Relaxed structures: amorphous SiO2/HfO2 with an oxide layer of 75% Mo and 25% Lu

Each slab has the added oxide between SiO2 below and HfO2 above. Learned potentials melted, quenched and relaxed it. DFT then relaxed only its middle, for up to 12 steps.

A slab (Hf24Lu2Mo6O117Si24), relaxed in r2SCAN:
173
Lattice="10.5 0 0 0 10.5 0 0 0 30" pbc="T T F"
O 6.88 1.986 5.1
O 9.453 3.037 5.089
O 0.9 5.006 5.193
O 8.8 5.603 5.314
O 7.811 8.13 5.335
O 8.746 0.333 5.473
O 3.539 5.602 5.491
O 6.226 5.941 5.593
Si 8.409 1.913 5.676
Si 9.922 4.499 5.709
O 1.839 7.519 5.704
O 4.389 0.881 5.752
O 4.967 3.49 5.798
Si 7.684 6.596 5.936
Si 5.539 1.998 6.022
Si 2.026 5.938 5.957
O 10.185 8.838 6.022
O 2.057 10.131 6.004
Si 4.941 5.082 6.109
Si 8.664 9.329 6.083
Si 1.22 8.806 6.446
Si 3.386 0.126 6.793
O 8.416 2.32 7.247
O 10.035 4.465 7.338
O 3.985 9.291 7.479
O 5.978 1.661 7.568
O 1.813 5.718 7.558
O 7.998 6.759 7.551
O 8.048 9.364 7.603
O 4.933 5.23 7.713
O 3.024 1.074 8.037
O 1.68 3.224 8.135
O 1.264 8.725 8.068
Si 0.859 4.606 8.252
O 5.887 7.891 8.262
Si 7.259 2.281 8.362
Si 7.469 8.053 8.403
Si 4.512 8.521 8.78
Si 2.781 2.372 8.918
O 6.72 3.699 8.948
Si 5.234 4.354 9.035
O 4.139 3.179 9.178
O 10.009 10.262 9.342
O 3.567 7.325 9.357
Si 0.573 9.042 9.489
O 7.827 1.376 9.562
O 0.559 4.897 9.79
O 10.38 7.636 9.907
O 7.891 8.015 9.934
O 4.794 9.458 10.126
Si 9.078 0.686 10.302
O 2.158 1.951 10.326
O 5.048 5.329 10.313
O 8.334 5.467 10.573
Si 3.92 6.433 10.682
O 1.593 9.472 10.68
O 10.034 1.832 10.941
Mo 9.054 6.894 11.035
Si 1.098 5.101 11.309
O 2.587 5.728 11.27
O 8.453 10.245 11.448
Si 1.042 2.13 11.467
Si 4.747 9.05 11.717
O 4.561 7.431 11.792
O 1.089 3.648 12.033
O 0.017 6.109 11.993
Si 1.841 9.935 12.227
O 8.183 7.727 12.431
O 1.475 0.993 12.533
O 6.145 9.454 12.497
O 3.443 9.699 12.472
Si 7.771 9.328 12.575
O 5.622 2.091 13.025
O 0.778 9.125 13.168
O 8.601 9.746 13.916
Si 10.182 9.321 14.378
O 2.442 3.953 14.582
Mo 6.003 2.029 14.654
O 7.76 1.965 14.803
O 9.986 7.886 15.099
O 0.058 0 15.386
O 5.269 0.531 15.39
O 5.036 3.352 15.532
O 6.92 7.365 15.532
Mo 3.299 4.061 16.011
O 3.961 5.713 16.221
Lu 9.014 0.896 16.373
O 9.479 5.42 16.391
Hf 8.599 7.388 16.38
O 10.305 2.755 16.651
Lu 5.374 7.142 16.924
O 1.607 5.097 17.043
O 8.414 9.341 17.03
O 2.764 2.715 17.129
Mo 10.473 4.338 17.33
Hf 5.434 0.469 17.415
O 6.933 1.798 17.357
O 2.731 9.335 17.479
O 7.149 6.038 17.714
O 5.856 9.112 17.726
O 8.995 0.804 18.769
O 4.115 1.081 18.761
O 9.183 4.234 18.781
O 4.145 6.936 18.834
O 8.973 7.3 18.797
O 0.078 9.302 18.924
Hf 7.872 9.328 18.933
Mo 1.991 9.335 19.001
O 1.129 4.001 19.118
O 3.784 4.132 19.06
O 1.485 0.669 19.225
Hf 2.564 2.414 19.249
O 1.516 7.494 19.238
Hf 7.546 2.236 19.339
O 6.534 0.414 19.397
O 6.681 4.166 19.411
Hf 2.546 5.742 19.431
Mo 7.521 5.924 19.5
O 6.734 7.627 19.668
O 3.514 9.321 20.204
Hf 10.237 0.494 20.491
Hf 10.264 7.722 20.493
Hf 4.877 7.604 20.625
Hf 4.897 0.541 20.667
O 8.987 2.349 20.746
Hf 10.234 3.994 20.657
Hf 4.961 4.055 20.687
O 8.88 9.339 20.725
O 8.864 5.804 20.76
O 3.703 2.338 20.912
O 0.992 2.344 21.039
O 6.207 2.283 21.02
O 0.93 5.795 20.997
O 3.668 5.808 21.054
O 6.185 5.83 21.051
O 0.972 9.332 21.157
O 5.865 9.328 21.216
O 10.274 4.068 22.747
O 10.273 7.571 22.747
O 5.026 0.575 22.755
O 10.275 0.573 22.751
O 5.025 4.073 22.755
O 5.025 7.573 22.754
O 2.306 0.572 22.946
O 7.556 0.577 22.949
O 2.305 4.074 22.942
O 7.554 4.075 22.949
O 2.304 7.572 22.947
O 7.554 7.576 22.954
Hf 1.191 2.322 23.228
Hf 6.44 2.326 23.238
Hf 1.192 5.821 23.229
Hf 6.442 5.825 23.239
Hf 1.192 9.322 23.231
Hf 6.443 9.327 23.237
Hf 3.778 0.572 24.338
Hf 9.029 0.575 24.338
Hf 3.776 4.072 24.338
Hf 9.03 4.072 24.336
Hf 3.779 7.572 24.339
Hf 9.032 7.573 24.339
O 5.076 2.323 24.715
O 10.328 2.323 24.707
O 5.077 5.824 24.713
O 10.328 5.821 24.704
O 5.076 9.322 24.71
O 10.328 9.318 24.707
O 2.633 2.325 24.754
O 7.885 2.326 24.763
O 2.633 5.822 24.759
O 7.887 5.824 24.765
O 2.634 9.323 24.761
O 7.886 9.329 24.764

A slab (Hf24Lu2Mo6O117Si24), relaxed in r2SCAN:
173
Lattice="10.5 0 0 0 10.5 0 0 0 31" pbc="T T F"
O 8.882 0.385 5.275
O 0.942 1.291 5.369
O 3.593 0.827 5.502
O 0.524 9.231 5.498
O 6.196 0.616 5.587
O 0.556 6.672 5.729
Si 10.387 0.167 5.855
O 2.601 3.229 6.01
Si 7.65 1.052 6.121
Si 2.325 1.642 6.111
O 7.774 2.646 6.068
O 9.667 4.363 6.226
O 2.803 8.039 6.234
O 5.389 7.23 6.417
Si 1.197 8.036 6.35
Si 4.857 0.524 6.486
O 7.023 5.058 6.491
Si 8.195 3.984 6.847
O 4.294 5.002 6.822
Si 0.125 5.529 6.796
Si 5.708 5.776 7.079
Si 4.173 8.086 7.095
Si 2.924 4.26 7.226
O 4.696 9.592 7.187
O 10.269 0.291 7.465
O 1.544 5.079 7.456
O 7.701 0.554 7.673
O 2.305 1.253 7.714
O 4.858 1.587 7.744
O 9.619 6.216 7.89
O 0.794 8.129 7.948
O 8.339 3.732 8.444
O 8.791 8.791 8.37
Si 8.999 10.402 8.375
Si 3.509 1.893 8.621
O 3.242 3.494 8.631
O 3.883 7.493 8.588
Si 9.894 7.629 8.626
O 5.988 5.991 8.666
Si 4.879 6.689 9.613
O 8.971 0.388 9.919
O 3.486 1.242 10.079
Si 8.285 3.974 10.079
O 10.19 7.427 10.21
O 4.084 5.486 10.281
O 1.12 9.892 10.271
O 1.147 2.51 10.699
O 9.733 4.239 10.708
O 7.526 5.284 10.697
O 7.78 2.592 10.763
O 1.606 5.103 10.833
O 5.812 7.308 10.803
O 2.599 7.78 11.123
Mo 1.032 8.427 11.107
Si 8.339 1.129 11.215
Si 2.59 1.943 11.227
Si 0.639 3.916 11.331
Si 3.11 4.878 11.365
O 3.414 3.3 11.6
Si 6.694 6.24 11.694
O 7.058 0.359 11.878
O 2.18 0.914 12.384
O 9.515 1.163 12.36
O 5.745 5.22 12.547
O 3.177 5.578 12.834
O 0.501 8.88 12.814
O 7.386 7.146 12.904
O 0.817 3.928 12.976
Hf 0.55 0.318 13.322
Si 6.438 0.456 13.382
O 4.825 0.767 13.397
Si 4.595 5.84 13.511
O 4.9 7.443 13.643
Si 6.433 7.862 14.039
O 3.013 2.677 14.131
O 6.642 9.464 14.097
O 7.2 1.56 14.248
Si 1.504 3.291 14.324
O 0.507 2.019 14.583
O 2.303 10.362 14.753
Mo 3.606 1.008 14.859
O 4.703 5.172 14.97
O 9.731 10.472 15.049
Lu 8.915 2.198 15.114
O 9.314 7.65 15.33
O 9.396 4.354 15.522
O 6.461 7.404 15.645
O 1.546 4.109 15.718
O 4.863 0.222 15.884
Mo 9.506 9.082 16.22
O 3.141 1.867 16.483
O 1.088 6.52 16.541
Hf 5.188 5.998 16.619
Mo 10.296 5.279 16.762
Lu 5.823 9.237 16.896
O 4.038 7.711 16.954
O 7.988 9.474 17.049
O 8.098 2.38 17.103
O 0.43 8.865 17.285
O 6.697 4.731 17.432
Hf 2.335 3.248 17.539
O 3.779 4.909 17.583
O 9.037 6.092 17.747
Hf 2.217 7.721 17.79
O 0.473 4.254 18.026
O 5.671 2.126 18.294
Mo 7.045 3.082 18.329
O 1.36 1.942 18.774
O 5.578 9.626 18.947
O 5.644 6.742 18.986
O 2.389 9.242 19.008
Hf 7.54 5.905 19.268
O 3.325 3.295 19.408
O 8.508 4.021 19.422
O 2.357 6.401 19.384
O 8.007 1.204 19.49
O 7.974 7.909 19.478
Hf 4.283 5.068 19.581
O 6.102 4.324 19.848
Hf 5.992 8.488 20.315
Hf 1.949 2.378 20.529
O 9.965 9.917 20.592
O 9.917 6.006 20.773
Mo 8.82 0.77 20.944
Hf 2.387 9.316 20.91
O 10.271 1.94 21.002
Hf 9.24 7.937 21.059
O 3.943 8.053 21.087
O 2.967 0.768 21.235
Hf 9.442 3.937 21.169
Hf 1.601 6.029 21.231
O 0.97 4.086 21.256
O 3.413 4.885 21.354
O 7.376 6.502 21.369
O 0.908 7.98 21.357
O 7.526 9.635 21.355
O 7.891 2.562 21.593
O 5.192 2.642 22.539
O 5.246 9.675 22.47
O 5.14 6.161 22.767
O 8.667 0.714 22.997
O 8.681 4.526 22.993
O 8.695 7.964 23.021
Hf 4.135 0.943 23.096
O 2.759 2.654 23.148
O 2.561 6.381 23.105
O 2.775 9.587 23.147
Hf 4.24 4.349 23.155
Hf 4.257 7.913 23.222
Hf 7.12 2.672 23.416
Hf 7.119 6.176 23.416
Hf 7.119 9.674 23.419
O 6.229 0.923 24.041
O 6.231 4.424 24.034
O 6.229 7.923 24.043
O 0.205 2.664 24.072
O 0.204 6.169 24.075
O 0.203 9.667 24.084
Hf 9.641 0.921 24.788
Hf 9.643 4.422 24.776
Hf 9.641 7.922 24.784
O 3.282 0.919 24.962
Hf 1.955 2.669 25.009
O 3.284 4.423 24.96
Hf 1.956 6.17 25.011
O 3.286 7.922 24.972
Hf 1.956 9.667 25.014
O 8.427 2.671 25.135
O 8.425 6.166 25.131
O 8.425 9.668 25.142
O 0.916 4.417 25.848
O 0.916 0.922 25.858
O 0.915 7.916 25.856

A slab (Hf24Lu2Mo6O117Si24), relaxed in r2SCAN:
173
Lattice="10.5 0 0 0 10.5 0 0 0 31" pbc="T T F"
O 8.595 2.858 5.435
O 0.786 3.398 5.611
O 10.207 0.818 5.699
O 5.875 2.416 5.756
O 2.65 5.409 5.773
O 3.262 2.797 5.909
Si 10.053 2.413 6.037
O 3.583 8.041 5.983
O 1.741 9.798 5.975
O 4.184 0.282 6.195
Si 7.246 3.088 6.336
Si 2.167 3.931 6.314
Si 4.482 1.883 6.44
O 9.866 8.601 6.393
O 5.073 6.066 6.547
Si 0.245 10.005 6.509
O 7.181 4.684 6.618
Si 3.532 6.531 6.587
O 7.477 7.368 6.584
Si 3.209 9.513 6.57
Si 6.567 6.095 7.121
Si 8.673 8.107 7.417
O 10.048 2.59 7.647
O 7.49 2.323 7.745
O 2.063 4.099 7.948
O 4.572 2.184 8.029
O 2.935 6.519 8.107
O 0.291 10.341 8.099
O 3.147 9.309 8.173
O 8.343 9.506 8.212
Si 8.811 2.454 8.667
O 6.499 6.269 8.742
O 8.938 7.068 8.686
Si 2.335 5.307 9.019
Si 9.527 10.202 9.109
O 8.557 4.268 9.31
Si 8 5.855 9.413
Si 4.426 3.08 9.455
O 9.035 1.197 9.633
O 3.686 4.57 9.625
O 5.182 8.209 9.736
Si 3.682 8.887 9.681
O 5.888 3.281 10.079
O 1.241 5.742 10.09
O 3.485 2.169 10.426
O 2.623 7.896 10.436
O 9.872 9.351 10.412
O 3.706 10.139 10.672
O 7.507 6.578 10.83
Si 6.069 7.461 10.91
Si 1.752 6.807 11.229
Si 3.864 1.014 11.493
O 5.049 6.495 11.676
O 0.458 7.466 11.917
O 6.442 8.687 11.941
Si 10.221 8.898 11.915
Lu 6.219 3.034 12.094
O 5.285 1.221 12.177
O 2.588 5.972 12.335
O 0.689 9.988 12.572
O 2.744 1.082 12.685
Si 4.139 5.695 12.722
O 8.222 2.762 12.802
O 8.908 8.797 12.824
O 4.711 4.252 12.977
Si 7.373 8.763 13.237
Si 1.338 0.75 13.311
O 0.34 2.024 13.273
Si 9.353 2.382 13.817
O 7.09 7.391 14.138
O 4.286 6.577 14.181
O 7.015 9.978 14.239
O 9.002 1.128 14.809
O 1.583 0.267 14.895
O 9.564 3.67 14.882
Mo 5.764 6.744 15.225
O 10.401 8.467 15.245
Si 7.699 0.379 15.397
O 6.293 5.22 15.695
O 6.61 1.599 15.759
O 1.452 4.405 16.065
Mo 0.995 9.444 16.056
O 4.138 3.306 16.284
O 5.577 7.822 16.61
Mo 9.769 4.033 16.653
O 8.07 10.109 16.726
O 2.241 8.342 16.776
Mo 5.293 2.063 16.954
Mo 2.76 4.351 17.203
O 3.652 5.917 17.19
O 4.42 0.672 17.297
O 9.926 5.732 17.264
O 8.156 4.027 17.368
O 0.149 10.114 17.442
O 0.017 2.83 17.672
O 8.324 7.52 18.122
O 2.552 2.995 18.4
O 5.915 2.7 18.472
O 6.598 5.617 18.459
Hf 2.382 7.191 18.459
O 1.709 5.27 18.625
Mo 8.337 5.781 18.635
Hf 8.868 9.732 18.552
Lu 5.99 7.748 18.757
O 6.822 9.76 19.005
O 0.928 8.142 19.32
O 3.936 7.939 19.466
O 9.282 0.794 19.659
Hf 0.935 3.361 19.663
O 9.505 4.484 19.672
O 4.246 4.652 20.118
O 4.488 1.249 20.296
O 8.053 6.37 20.385
O 9.171 8.658 20.353
Hf 5.549 3.198 20.542
O 1.53 1.785 20.716
Hf 6.065 10.48 20.717
O 7.041 1.697 20.959
O 6.063 8.23 20.952
O 1.391 4.412 21.218
Hf 0.648 8.36 21.26
O 6.991 4.254 21.398
O 2.279 9.61 21.439
O 2.206 6.954 21.457
Hf 8.928 1.062 21.595
Hf 8.831 4.763 21.637
Hf 3.892 8.165 21.572
Hf 3.049 1.037 21.664
Hf 3.18 5.005 21.727
Hf 7.976 8.086 21.776
O 7.549 10.027 22.032
O 9.628 2.938 22.091
O 4.242 3.029 22.166
O 9.737 6.695 22.198
O 4.64 10.033 22.203
O 10.162 9.984 22.245
O 4.604 6.441 22.278
O 3.358 1.251 23.842
O 8.608 1.257 23.836
O 3.354 4.755 23.839
O 8.603 4.757 23.837
O 8.606 8.248 23.839
O 3.357 8.255 23.843
O 0.634 1.25 24.038
O 5.886 1.251 24.029
O 0.632 4.751 24.042
O 5.881 4.751 24.03
O 0.634 8.245 24.041
O 5.883 8.252 24.03
Hf 4.768 3 24.32
Hf 10.019 3 24.323
Hf 4.767 6.501 24.319
Hf 10.017 6.498 24.329
Hf 4.767 10.002 24.324
Hf 10.021 9.998 24.323
Hf 2.105 1.248 25.427
Hf 7.355 1.251 25.419
Hf 2.106 4.749 25.428
Hf 7.352 4.75 25.421
Hf 2.105 8.247 25.43
Hf 7.353 8.25 25.421
O 3.398 3 25.793
O 6.205 3.001 25.847
O 8.646 3.003 25.792
O 3.401 6.501 25.796
O 6.205 6.501 25.845
O 8.647 6.5 25.801
O 3.399 10.003 25.799
O 6.206 10.001 25.847
O 8.647 10.004 25.79
O 0.956 2.999 25.854
O 0.958 6.498 25.86
O 0.956 9.997 25.852

A slab (Hf24Lu2Mo6O117Si24), relaxed in r2SCAN:
173
Lattice="10.5 0 0 0 10.5 0 0 0 30" pbc="T T F"
O 2.804 2.815 5.1
O 8.186 3.61 5.081
O 5.684 2.677 5.247
O 4.209 0.537 5.311
O 9.304 6.249 5.338
O 0.268 4.088 5.421
O 7.726 0.898 5.465
O 0.856 7.983 5.523
Si 4.201 2.12 5.673
O 6.186 9.282 5.744
Si 7.235 2.443 5.756
Si 9.264 4.665 5.755
O 3.549 8.567 5.831
O 8.827 8.846 5.764
Si 1.425 3.113 5.992
Si 9.853 7.605 6.074
Si 4.667 9.713 6.132
Si 7.643 9.903 6.157
O 0.707 1.694 6.386
Si 2.077 8.446 6.506
O 1.689 9.894 7.111
O 4.124 2.274 7.279
O 8.797 4.752 7.309
O 7.365 2.613 7.378
O 1.978 3.761 7.377
Si 0.971 0.713 7.668
O 2.145 7.383 7.739
O 10.065 7.369 7.7
O 4.688 10.034 7.72
O 7.71 10.076 7.767
Si 2.926 2.761 8.246
Si 7.881 3.848 8.296
O 10.11 0.345 8.431
O 1.993 1.491 8.676
Si 0.854 7.152 8.704
O 6.624 4.609 9.007
Si 8.763 10.147 8.978
Si 4.883 10.332 9.283
O 8.893 3.327 9.418
O 3.628 3.278 9.558
O 5.74 1.193 9.667
O 1.15 8.488 9.684
O 0.72 5.935 9.77
O 9.005 8.739 9.803
O 5.734 9.097 9.909
O 3.403 10.193 9.966
O 8.171 0.472 10.237
Si 6.344 5.124 10.548
O 3.526 7.686 10.535
Si 2.478 8.941 10.502
O 5.973 6.673 10.611
Si 6.902 1.285 10.851
Si 5.089 7.961 10.879
Si 8.75 3.729 10.988
Si 3.67 3.648 11.126
O 7.809 5.032 11.248
O 5.153 4.306 11.278
O 2.407 4.598 11.304
Si 0.93 5.249 11.309
O 10.25 4.082 11.442
O 7.702 2.555 11.491
Mo 9.034 8.971 11.688
O 1.982 9.362 11.955
O 6.095 0.714 12.106
O 3.542 2.425 12.169
O 7.492 9.237 12.299
O 5.125 8.547 12.392
O 10.122 10.288 12.36
O 0.942 6.175 12.594
O 9.451 7.579 12.579
Si 5.425 10.033 12.955
Si 1.105 10.042 13.126
O 3.992 0.099 13.374
O 1.653 1.025 13.482
Si 3.207 1.51 13.463
O 0.187 3.562 14.102
O 0.902 9.026 14.324
Lu 0.272 7.005 14.396
O 6.247 10.001 14.386
O 5.379 5.102 14.518
O 3.682 2.178 14.848
O 8.995 5.587 15.298
O 6.718 7.534 15.541
Mo 10.044 4.041 15.569
O 8.566 3.062 15.868
O 9.45 7.978 15.967
Mo 6.339 9.179 15.98
Mo 5.076 5.492 16.122
O 0.85 5.565 16.101
O 4.022 6.939 16.207
O 4.671 9.377 16.544
O 7.811 9.97 16.624
Hf 4.051 2.151 16.773
O 4.053 4.159 16.793
O 10.138 0.77 16.891
Hf 8.324 6.667 16.946
O 0.561 3.284 17.022
O 6.629 5.457 17.079
O 1.575 8.725 17.114
Lu 8.143 1.528 17.204
O 5.876 1.361 17.257
Hf 10.227 9.296 17.253
O 2.481 1.2 17.411
Hf 3.301 8.164 17.738
O 6.608 8.141 18.025
Hf 1.028 5.053 18.082
O 9.502 5.543 18.229
O 2.561 6.249 18.299
Hf 0.868 1.616 18.393
O 9.153 8.028 18.604
O 4.387 2.506 18.937
O 9.296 2.691 18.93
O 4.426 9.864 19.036
O 4.592 6.943 19.069
O 10.384 10.324 19.147
O 7.649 0.652 19.175
Hf 5.661 0.954 19.308
O 1.666 3.444 19.285
Mo 6.119 7.785 19.707
O 2.307 8.413 19.752
O 0.902 6.013 20.122
O 7.26 6.517 20.113
Hf 9.483 6.541 20.099
O 2.008 1.076 20.207
O 6.878 2.91 20.296
Hf 2.973 6.515 20.392
Hf 8.849 9.925 20.357
Hf 3.189 2.86 20.467
O 6.808 9.253 20.51
Mo 8.576 2.903 20.553
Hf 3.122 9.963 20.611
O 3.857 4.729 20.938
O 9.269 4.542 20.974
O 4.512 1.138 21.076
O 9.403 1.3 21.128
O 4.484 8.114 21.121
O 9.698 8.243 21.116
O 3.132 2.936 22.716
O 8.383 2.944 22.719
O 3.137 6.442 22.715
O 8.385 6.441 22.72
O 3.135 9.947 22.719
O 8.386 9.941 22.72
O 0.41 2.942 22.915
O 5.661 2.939 22.913
O 0.413 6.44 22.909
O 5.663 6.442 22.916
O 0.412 9.941 22.917
O 5.665 9.941 22.91
Hf 4.546 1.19 23.203
Hf 9.798 1.19 23.203
Hf 4.55 4.69 23.199
Hf 9.797 4.691 23.203
Hf 4.551 8.192 23.201
Hf 9.799 8.19 23.203
Hf 1.884 2.939 24.302
Hf 7.131 2.94 24.303
Hf 1.885 6.439 24.298
Hf 7.135 6.44 24.306
Hf 1.885 9.94 24.305
Hf 7.134 9.94 24.303
O 0.736 1.191 24.73
O 3.177 1.192 24.679
O 5.985 1.19 24.729
O 8.426 1.193 24.674
O 0.738 4.693 24.728
O 3.179 4.69 24.669
O 5.987 4.69 24.728
O 8.428 4.692 24.678
O 0.738 8.188 24.729
O 3.179 8.192 24.671
O 5.987 8.194 24.731
O 8.429 8.19 24.676

A slab (Hf24Lu2Mo6O117Si24), relaxed in r2SCAN:
173
Lattice="10.5 0 0 0 10.5 0 0 0 30" pbc="T T F"
O 7.322 1.73 5.095
O 6.641 9.567 5.174
O 9.236 10.458 5.203
O 0.609 8.67 5.319
O 7.77 4.581 5.412
O 7.495 7.1 5.361
Si 7.697 0.242 5.647
O 1.306 0.767 5.563
O 10.034 6.24 5.626
O 2.22 6.694 5.82
O 4.83 7.526 5.762
Si 6.352 8.117 5.906
Si 0.179 10.134 5.858
O 3.028 2.708 6.033
Si 7.357 3.101 6.001
Si 8.454 5.959 6.003
O 4.219 4.967 6.123
Si 0.727 7.261 6.12
Si 3.73 6.478 6.387
O 5.844 3.1 6.618
Si 1.938 1.7 6.735
Si 4.263 3.494 6.789
O 8.655 2.882 6.93
O 7.672 0.173 7.281
O 0.671 2.4 7.536
O 6.643 8.289 7.489
O 0.143 10.117 7.488
O 8.443 6.073 7.636
O 0.541 7.594 7.721
O 2.887 0.908 7.822
O 3.634 6.554 7.984
Si 9.725 2.888 8.117
Si 7.491 9.409 8.29
O 3.903 3.24 8.382
Si 0.024 8.908 8.569
O 10.012 4.357 8.752
O 8.911 8.773 8.757
Si 3.596 1.769 9.019
Si 9.001 5.577 9.054
O 9.12 1.999 9.364
O 5.03 1.226 9.52
Si 3.332 6.503 9.551
O 6.859 9.915 9.677
O 7.71 5.159 9.945
O 1.96 7.236 9.948
O 0.778 9.392 9.924
O 9.889 6.514 10.025
O 2.563 1.703 10.235
O 3.162 5.047 10.247
O 4.48 7.381 10.288
Si 5.84 0.286 10.543
Si 9.313 2.214 10.969
Si 1.44 8.352 10.99
O 0.318 2.77 11.156
O 4.828 9.806 11.282
Si 7.767 4.827 11.54
Si 1.754 2.137 11.552
O 8.239 3.264 11.61
Si 10.281 6.329 11.612
Si 4.315 8.343 11.583
O 9.27 0.793 11.793
O 6.5 1.075 11.817
Si 2.604 4.866 11.781
O 1.09 5.425 11.922
O 2.733 8.679 11.922
O 0.249 7.848 11.973
O 6.324 5.226 12.146
O 2.609 3.325 12.221
O 8.937 5.713 12.273
O 1.492 0.889 12.542
O 3.679 5.619 12.713
O 5.211 7.651 12.732
Si 5.206 6.04 13.005
O 4.059 1.095 13.394
Mo 9.97 0.424 13.519
Mo 5.816 1.406 13.565
O 6.061 3.042 13.817
O 0.813 9.802 14.228
Mo 2.532 0.113 14.255
O 9.96 1.929 14.286
O 8.727 10.058 14.364
O 5.516 5.832 14.564
O 9.938 7.109 14.864
O 3.502 9.374 14.868
O 6.462 0.602 14.991
O 3.629 3.658 15.105
O 2.273 1.255 15.475
O 7.926 4.386 15.647
O 0.873 3.627 16.004
Mo 6.652 5.641 15.99
O 7.351 7.169 16.233
Mo 2.636 3.529 16.47
Mo 10.33 7.297 16.5
O 1.497 7.54 16.51
Lu 8.088 10.415 16.584
Hf 9.485 3.63 16.729
O 9.141 1.666 17.026
O 9.446 8.843 17.141
O 9.816 5.614 17.247
O 5.696 5.26 17.375
O 2.971 4.957 17.47
O 3.241 2.251 17.574
O 8.351 3.779 18.447
O 8.007 10.484 18.739
O 0.223 3.378 18.874
O 5.209 0.032 18.983
Hf 4.129 5.558 19.118
O 8.082 7.088 19.052
O 0.094 7.18 19.106
O 2.855 7.21 19.097
O 5.336 7.25 19.074
O 2.733 10.463 19.143
O 10.473 0.091 19.188
Hf 9.266 1.781 19.215
O 4.935 3.554 19.216
Hf 4.01 1.626 19.334
Hf 9.217 5.461 19.329
Hf 9.26 8.831 19.399
Hf 3.964 8.86 19.548
O 7.708 2.067 20.427
O 2.481 5.115 20.374
Hf 1.354 0.068 20.627
Lu 6.657 0.105 20.569
O 2.455 1.981 20.601
Hf 1.217 3.563 20.634
Hf 6.383 3.6 20.634
Hf 1.446 7.068 20.578
Hf 6.661 7.114 20.596
O 7.677 5.211 20.665
O 7.829 8.806 20.829
O 10.451 5.316 21.012
O 5.171 5.435 21.006
O 2.508 8.815 20.993
O 5.185 1.832 21.087
O 10.396 1.866 21.055
O 0.011 8.833 21.066
O 5.227 8.804 21.106
O 1.096 0.09 22.742
O 6.345 0.09 22.732
O 1.095 3.588 22.739
O 6.343 3.593 22.732
O 1.097 7.094 22.738
O 6.344 7.089 22.73
O 3.817 0.093 22.925
O 9.07 0.091 22.932
O 3.814 3.591 22.924
O 9.069 3.592 22.932
O 3.818 7.091 22.932
O 9.067 7.094 22.927
Hf 4.934 1.843 23.211
Hf 10.185 1.842 23.224
Hf 4.931 5.34 23.214
Hf 10.181 5.344 23.217
Hf 4.934 8.843 23.212
Hf 10.186 8.841 23.223
Hf 2.352 0.09 24.323
Hf 7.598 0.089 24.318
Hf 2.347 3.589 24.322
Hf 7.595 3.591 24.318
Hf 2.347 7.091 24.322
Hf 7.595 7.09 24.317
O 1.053 1.842 24.7
O 3.497 1.841 24.741
O 6.301 1.844 24.685
O 8.742 1.841 24.745
O 1.05 5.345 24.69
O 3.492 5.337 24.742
O 6.297 5.342 24.689
O 8.74 5.343 24.741
O 1.056 8.84 24.697
O 3.498 8.844 24.741
O 6.302 8.842 24.686
O 8.744 8.839 24.745
